Relaxed structures: In0.375Ga0.625As/In0.4375Al0.5625As on In0.375Ga0.625As(001)

Each layer is strained to the substrate's lattice, and an alloy is one quasirandom cell.

A superlattice of the two layers (Al14As48Ga15In19), relaxed in r2SCAN:
96
Lattice="8.2222 0 0 0 8.2222 0 0 0 35.0688" pbc="T T T"
Ga 8.211 4.173 0.629
Ga 4.123 4.165 0.681
Ga 4.122 8.159 0.702
In 8.209 8.166 0.689
As 2.047 4.204 2.025
As 6.176 4.224 2.052
As 2.159 8.122 2.153
As 6.061 8.108 2.182
In 2.092 2.092 3.575
In 6.131 2.095 3.577
Ga 2.087 6.122 3.573
Ga 6.137 6.123 3.604
As 0.008 6.159 4.928
As 4.105 6.057 5.042
As 0.001 2.048 5.093
As 4.111 2.163 5.208
In 0.003 4.147 6.602
Ga 4.109 4.149 6.61
In 0.003 8.173 6.608
In 4.11 8.184 6.609
As 2.157 4.13 8.098
As 6.066 4.131 8.094
As 2.055 8.218 8.216
As 6.169 8.217 8.213
Ga 2.088 2.1 9.53
Ga 6.136 2.099 9.53
Ga 2.087 6.136 9.523
Ga 6.137 6.136 9.523
As 0.001 6.062 10.838
As 0.002 2.176 10.88
As 4.111 6.165 10.927
As 4.11 2.063 10.973
Ga 4.11 4.144 12.334
In 0.003 8.206 12.329
Ga 4.11 8.193 12.33
Ga 0.002 4.149 12.355
As 2.077 4.198 13.736
As 6.147 4.194 13.725
As 2.164 8.14 13.802
As 6.06 8.146 13.791
Ga 2.114 6.154 15.237
Ga 6.112 6.155 15.212
In 2.123 2.073 15.272
In 6.102 2.074 15.268
As 8.209 6.168 16.515
As -0.001 2.053 16.744
As 4.132 6.155 16.728
As 4.113 2.055 16.96
Al 4.127 4.161 18.215
In 8.197 4.178 18.211
Al 4.128 8.163 18.231
In 8.199 8.152 18.216
As 6.053 4.133 19.731
As 2.158 4.23 19.65
As 2.148 8.103 19.678
As 6.068 8.198 19.758
In 2.103 2.069 21.129
Al 6.12 2.07 21.105
Al 6.121 6.15 21.137
Al 2.101 6.15 21.143
As 8.219 6.067 22.446
As 8.108 2.151 22.536
As 4.115 6.163 22.579
As 4.232 2.052 22.669
Al 4.139 4.135 23.991
Al 8.184 4.14 23.978
Al 4.144 8.191 23.991
In 8.181 8.191 23.989
As 2.06 4.109 25.302
As 2.162 0.001 25.394
As 6.151 4.22 25.417
As 6.049 8.114 25.511
In 6.112 2.077 26.948
In 2.12 2.079 26.953
In 2.116 6.142 26.956
Al 6.118 6.145 26.953
As 8.118 6.16 28.336
As 0.003 2.055 28.446
As 4.232 6.15 28.542
As 4.119 2.06 28.65
Al 4.146 4.133 29.973
In 8.177 4.14 29.98
Al 4.149 8.19 29.976
In 8.182 8.186 29.973
As 2.161 4.215 31.385
As 2.154 8.114 31.401
As 6.064 0.008 31.534
As 6.047 4.098 31.519
In 2.107 2.064 32.879
Al 6.115 2.065 32.927
Al 2.105 6.153 32.858
Al 6.121 6.154 32.874
As 0.005 6.089 34.157
As 8.136 2.137 34.317
As 4.11 6.168 34.301
As 4.197 2.046 34.462
